Relaxed surfaces of VNbO5 (P4/n)

Miller indices refer to the conventional cell with roughly a = 6.6 Å, c = 4.1 Å. A slab's termination, or an adsorbate's site, needn't be the most stable one. Unless it was free, the lattice is the bulk crystal's, which may come from another functional.

A (001) slab (6 Nb, 30 O and 6 V atoms), relaxed in r2SCAN+rVV10+U:
42
Lattice="6.6354 0 0 0 6.6354 0 0 0 28.9375" pbc="T T F"
O 4.977 4.977 7.237
Nb 4.977 4.977 8.924
O 5.249 0.315 9.278
O 4.704 3.003 9.278
O 0.315 4.704 9.278
O 3.003 5.249 9.278
V 4.977 1.659 10.258
V 1.659 4.977 10.258
O 3.552 1.387 11.197
O 6.402 1.931 11.197
O 1.931 3.552 11.197
O 1.387 6.402 11.197
O 4.977 4.977 11.407
Nb 1.659 1.659 11.7
Nb 4.977 4.977 13.154
O 1.659 1.659 13.447
O 5.266 0.293 13.487
O 4.687 3.024 13.487
O 0.293 4.687 13.487
O 3.024 5.266 13.487
V 4.977 1.659 14.469
V 1.659 4.977 14.469
O 3.611 1.369 15.451
O 6.342 1.949 15.451
O 1.949 3.611 15.451
O 4.977 4.977 15.49
O 1.369 6.342 15.451
Nb 1.659 1.659 15.784
Nb 4.977 4.977 17.237
O 1.659 1.659 17.531
O 5.249 0.234 17.74
O 4.704 3.084 17.74
O 0.234 4.704 17.74
O 3.084 5.249 17.74
V 4.977 1.659 18.68
V 1.659 4.977 18.68
O 3.632 1.387 19.659
O 6.321 1.931 19.659
O 1.931 3.632 19.659
O 1.387 6.321 19.659
Nb 1.659 1.659 20.013
O 1.659 1.659 21.7
